Relaxed structures: Hg0.25Mg0.75Se0.625Te0.375/CdSe0.5625Te0.4375 on CdS0.5Te0.5(001)

Each layer is strained to the substrate's lattice, and an alloy is one quasirandom cell.

Bulk Hg0.25Mg0.75Se0.625Te0.375, strained in its (001) plane (4 Hg, 12 Mg, 10 Se and 6 Te atoms), relaxed in r2SCAN+rVV10:
32
Lattice="8.761 0 0 0 8.761 0 0 0 12.2317" pbc="T T T"
Mg 4.317 4.224 0.646
Mg 0.029 4.269 0.647
Hg 4.302 0.018 0.768
Mg 0.168 0.14 0.76
Te 6.624 0.045 2.334
Te 6.557 4.358 2.267
Se 2.138 0.031 2.404
Te 2.177 4.355 2.374
Mg 2.187 2.075 3.947
Mg 2.185 6.691 3.901
Hg 6.6 6.559 3.997
Hg 6.591 2.229 4.072
Se 4.283 2.216 5.435
Se 4.292 6.555 5.421
Se 0.116 2.172 5.481
Se 0.113 6.607 5.48
Mg 0.134 4.379 6.816
Mg 4.244 4.38 6.829
Mg 0 0.026 6.885
Hg 4.356 0.007 6.956
Te 6.575 4.326 8.33
Se 2.089 0.051 8.417
Se 6.641 0.062 8.38
Se 2.182 4.333 8.374
Mg 2.152 6.57 9.661
Mg 6.6 6.681 9.77
Mg 2.166 2.192 9.879
Mg 6.576 2.087 9.995
Se 4.333 2.178 11.325
Te 4.34 6.533 11.337
Se 0.033 2.164 11.39
Te 0.034 6.62 11.427

Bulk CdSe0.5625Te0.4375, strained in its (001) plane (16 Cd, 9 Se and 7 Te atoms), relaxed in r2SCAN+rVV10:
32
Lattice="8.761 0 0 0 8.761 0 0 0 12.858" pbc="T T T"
Cd 0.098 0.101 0.796
Cd 0.008 4.287 0.894
Cd 4.278 8.76 0.919
Cd 4.378 4.375 1.01
Se 2.146 0.037 2.476
Te 6.608 0.032 2.469
Se 2.154 4.345 2.465
Se 6.609 4.339 2.472
Cd 2.096 6.567 3.909
Cd 2.186 2.196 4.023
Cd 6.674 6.477 4.045
Cd 6.573 2.274 4.156
Se 0.048 2.204 5.596
Se 4.332 2.204 5.589
Se 0.055 6.559 5.598
Te 4.336 6.558 5.596
Cd 0.088 0.003 7.093
Cd 0.099 4.38 7.114
Cd 4.287 0.101 7.204
Cd 4.277 4.28 7.228
Se 2.151 0.036 8.78
Te 6.604 0.042 8.776
Se 2.149 4.344 8.788
Te 6.604 4.342 8.78
Cd 2.185 6.566 10.242
Cd 2.099 2.196 10.356
Cd 6.565 6.575 10.451
Cd 6.677 2.189 10.572
Se 0.073 2.221 12.083
Te 4.326 2.213 12.081
Te 0.06 6.549 12.082
Te 4.313 6.543 12.085

A superlattice of the two layers (24 Cd, 7 Hg, 17 Mg, 30 Se and 18 Te atoms), relaxed in r2SCAN:
96
Lattice="8.761 0 0 0 8.761 0 0 0 37.6358" pbc="T T T"
Mg 0.079 4.39 0.621
Mg 0.167 0.003 0.673
Mg 4.306 4.232 0.759
Hg 4.338 8.747 0.822
Te 6.674 0.024 2.334
Te 6.604 4.393 2.265
Se 2.108 0.001 2.379
Te 2.15 4.386 2.432
Mg 2.166 2.053 3.926
Hg 6.616 2.243 4.045
Hg 6.595 6.566 4.038
Mg 2.175 6.717 3.954
Se 4.287 2.216 5.398
Se 0.12 2.156 5.494
Se 0.108 6.613 5.526
Se 4.288 6.559 5.452
Mg 0.13 4.365 6.822
Mg 4.255 4.362 6.832
Mg 8.754 0.026 6.928
Hg 4.352 0.033 6.968
Te 6.577 4.325 8.348
Se 2.09 0.054 8.437
Se 6.633 0.067 8.404
Se 2.186 4.33 8.369
Mg 2.142 6.561 9.668
Mg 6.593 6.686 9.79
Mg 2.179 2.201 9.883
Mg 6.577 2.086 10.018
Se 4.333 2.168 11.332
Te 4.327 6.531 11.341
Se 0.046 2.152 11.395
Te 0.032 6.615 11.441
Mg 4.331 4.214 12.87
Mg 0.037 4.25 12.882
Hg 4.288 0.004 13.026
Mg 0.211 0.137 13.008
Te 6.557 4.353 14.493
Te 6.636 0.057 14.55
Te 2.192 4.348 14.589
Se 2.145 0.036 14.699
Mg 2.2 2.121 16.219
Mg 2.189 6.648 16.152
Hg 6.58 6.573 16.21
Hg 6.526 2.226 16.306
Se 0.083 2.21 17.692
Se 4.276 2.207 17.75
Se 0.092 6.556 17.676
Se 4.296 6.559 17.668
Cd 0.078 0.007 19.153
Cd 0.016 4.377 19.231
Cd 4.297 8.734 19.197
Cd 4.362 4.412 19.262
Se 2.171 0.016 20.786
Te 6.585 0.011 20.799
Se 2.175 4.374 20.786
Se 6.583 4.365 20.763
Cd 2.187 2.195 22.314
Cd 2.119 6.576 22.259
Cd 6.569 2.288 22.444
Cd 6.654 6.468 22.384
Se 0.045 2.209 23.903
Se 4.332 2.208 23.906
Se 0.051 6.559 23.929
Te 4.339 6.558 23.966
Cd 0.081 0.012 25.421
Cd 0.091 4.376 25.445
Cd 4.293 0.119 25.546
Cd 4.278 4.265 25.574
Se 2.148 0.044 27.123
Te 6.607 0.049 27.132
Se 2.143 4.344 27.133
Te 6.605 4.338 27.136
Cd 2.187 6.57 28.59
Cd 2.104 2.2 28.71
Cd 6.559 6.577 28.805
Cd 6.672 2.19 28.938
Se 0.075 2.224 30.446
Te 0.06 6.55 30.441
Te 4.322 2.219 30.46
Te 4.31 6.541 30.455
Cd 0.101 0.102 32.014
Cd 0.006 4.29 32.119
Cd 4.265 8.759 32.151
Cd 4.383 4.38 32.259
Se 2.136 0.047 33.724
Te 6.61 0.046 33.693
Se 2.144 4.343 33.714
Se 6.622 4.339 33.729
Cd 2.063 6.575 35.152
Cd 2.178 2.2 35.293
Cd 6.699 6.506 35.275
Cd 6.582 2.259 35.415
Te 4.338 6.491 36.795
Se 0.045 2.19 36.911
Se 4.337 2.199 36.857
Se 0.048 6.587 36.898
